Relaxed surfaces of TaCuSi (I4/mmm)

Miller indices refer to the conventional cell with roughly a = 3.6 Å, c = 13.2 Å. A slab's termination, or an adsorbate's site, needn't be the most stable one. Unless it was free, the lattice is the bulk crystal's, which may come from another functional.

A (112) slab (10 Cu, 10 Si and 10 Ta atoms), relaxed in r2SCAN:
30
Lattice="5.0358 0 0 0 6.9976 0 0 0 25.4921" pbc="T T F"
Si 0 1.594 7.35
Ta 2.518 2.179 7.961
Cu 1.214 6.627 8.008
Cu 3.822 6.627 8.008
Si 2.518 4.686 8.287
Ta 0 3.891 8.514
Si 2.518 0.548 9.824
Ta 0 1.304 10.093
Cu 1.266 5.63 10.359
Cu 3.77 5.63 10.359
Ta 2.518 3.031 10.685
Si 0 3.71 11.024
Si 0 6.691 12.158
Ta 2.518 0.359 12.423
Cu 1.259 4.733 12.746
Cu 3.777 4.733 12.746
Ta 0 2.109 13.069
Si 2.518 2.774 13.334
Si 2.518 5.755 14.468
Ta 0 6.434 14.807
Cu 1.252 3.835 15.133
Cu 3.784 3.835 15.133
Ta 2.518 1.163 15.399
Si 0 1.92 15.668
Ta 2.518 5.574 16.978
Si 0 4.779 17.205
Ta 0 0.288 17.531
Cu 1.304 2.839 17.484
Cu 3.731 2.839 17.484
Si 2.518 0.874 18.142

A (001) slab (4 Cu, 4 Si and 4 Ta atoms), relaxed in r2SCAN with the first 5 atoms held:
12
Lattice="3.5609 0 0 0 3.5609 0 0 0 26.3539" pbc="T T F"
Ta 0 0 11.633
Si 1.78 1.78 12.375
Cu 1.78 0 13.979
Cu 0 1.78 13.979
Si 1.78 1.78 15.583
Cu 1.78 0 7.508
Cu 0 1.78 7.508
Si 0 0 9.028
Ta 1.78 1.78 9.784
Ta 0 0 16.333
Ta 1.78 1.78 18.151
Si 0 0 18.968

A (110) slab (10 Cu, 10 Si and 10 Ta atoms), relaxed in r2SCAN with the first 12 atoms held:
30
Lattice="5.0358 0 0 -2.5179 6.5289 0 0 0 26.2306" pbc="T T F"
Cu 1.259 0 11.227
Cu 3.777 0 11.227
Si 0 1.604 12.486
Ta 2.518 2.346 12.486
Ta 0 4.183 12.486
Si 2.518 4.925 12.486
Cu 1.259 0 13.745
Cu 3.777 0 13.745
Si 2.518 1.604 15.004
Ta 0 2.346 15.004
Ta 2.518 4.183 15.004
Si 0 4.925 15.004
Si 0 1.651 7.303
Si 2.518 4.878 7.303
Ta 2.518 2.383 7.66
Ta 0 4.146 7.66
Cu 1.254 0 8.518
Cu 3.782 0 8.518
Si 2.518 1.544 9.993
Ta 0 2.359 9.962
Ta 2.518 4.17 9.962
Si 0 4.985 9.993
Cu 1.211 0 16.224
Cu 3.824 0 16.224
Ta 2.518 2.292 17.397
Ta 0 4.237 17.397
Si 0 1.734 17.809
Si 2.518 4.795 17.809
Cu 1.339 0 18.629
Cu 3.697 0 18.629

A (114) slab (12 Cu, 12 Si and 12 Ta atoms), relaxed in r2SCAN:
36
Lattice="5.0358 0 0 2.5179 8.2453 0 0 0 26.8972" pbc="T T F"
Si 5.076 1.487 7.362
Cu 6.791 7.577 7.741
Ta 2.553 1.747 8.149
Ta 4.996 3.265 9.168
Si 2.481 3.991 9.219
Cu 6.187 5.875 9.418
Cu 3.698 5.959 9.354
Si 5.003 7.842 9.379
Ta 5.046 0.32 9.977
Ta 2.495 1.762 10.982
Cu 3.737 4.413 11.418
Cu 6.284 4.396 11.438
Si 2.476 6.43 11.413
Si 5.01 2.369 11.518
Ta 5.001 7.018 11.887
Ta 4.999 0.241 13.022
Cu 1.229 2.864 13.45
Cu 3.747 2.862 13.448
Si 5.002 4.903 13.435
Si 2.484 0.823 13.462
Ta 2.481 5.485 13.875
Ta 5.001 6.953 15.01
Si 2.492 3.357 15.379
Cu 1.219 1.313 15.479
Cu 3.766 1.33 15.46
Si 2.476 7.542 15.484
Ta 5.013 3.964 15.915
Ta 2.528 5.406 16.92
Si 5.003 6.129 17.518
Cu 3.698 8.013 17.543
Cu 6.187 8.096 17.48
Si 4.999 1.735 17.678
Ta 2.479 2.461 17.729
Ta 5.07 3.979 18.749
Cu 6.791 6.394 19.156
Si 2.558 4.239 19.535

A (110) slab (20 Cu, 20 Si and 20 Ta atoms), relaxed in r2SCAN:
60
Lattice="5.0358 0 0 0 13.0577 0 0 0 27.4895" pbc="T T F"
Si 0 1.605 7.327
Si 2.518 4.924 7.327
Ta 2.518 2.402 7.703
Ta 0 4.127 7.703
Cu 1.211 0.028 8.667
Cu 3.825 0.028 8.667
Cu 1.307 6.501 8.667
Cu 3.729 6.501 8.667
Si 0 8.22 9.632
Si 2.518 11.367 9.632
Si 2.518 1.544 10.022
Ta 0 2.369 10.019
Ta 2.518 4.16 10.019
Si 0 4.985 10.022
Ta 2.518 8.849 10.089
Ta 0 10.738 10.089
Cu 1.25 6.564 11.217
Cu 3.786 6.564 11.217
Cu 1.268 13.023 11.217
Cu 3.768 13.023 11.217
Ta 0 8.868 12.415
Ta 2.518 10.719 12.415
Si 0 1.619 12.509
Ta 2.518 2.321 12.508
Ta 0 4.208 12.508
Si 2.518 4.91 12.509
Si 2.518 8.126 12.497
Si 0 11.46 12.497
Cu 1.259 0 13.745
Cu 3.777 0 13.745
Cu 1.259 6.529 13.745
Cu 3.777 6.529 13.745
Si 2.518 1.597 14.992
Si 0 4.932 14.992
Si 0 8.148 14.98
Ta 2.518 8.85 14.982
Ta 0 10.737 14.982
Si 2.518 11.438 14.98
Ta 0 2.339 15.074
Ta 2.518 4.19 15.074
Cu 1.25 0.035 16.273
Cu 3.786 0.035 16.273
Cu 1.268 6.494 16.273
Cu 3.768 6.494 16.273
Ta 2.518 2.32 17.401
Ta 0 4.209 17.401
Si 2.518 8.072 17.467
Ta 0 8.898 17.47
Ta 2.518 10.689 17.47
Si 0 11.514 17.467
Si 0 1.691 17.858
Si 2.518 4.838 17.858
Cu 1.211 6.557 18.823
Cu 3.825 6.557 18.823
Cu 1.307 13.03 18.823
Cu 3.729 13.03 18.823
Ta 2.518 8.931 19.787
Ta 0 10.655 19.787
Si 0 8.134 20.163
Si 2.518 11.453 20.163
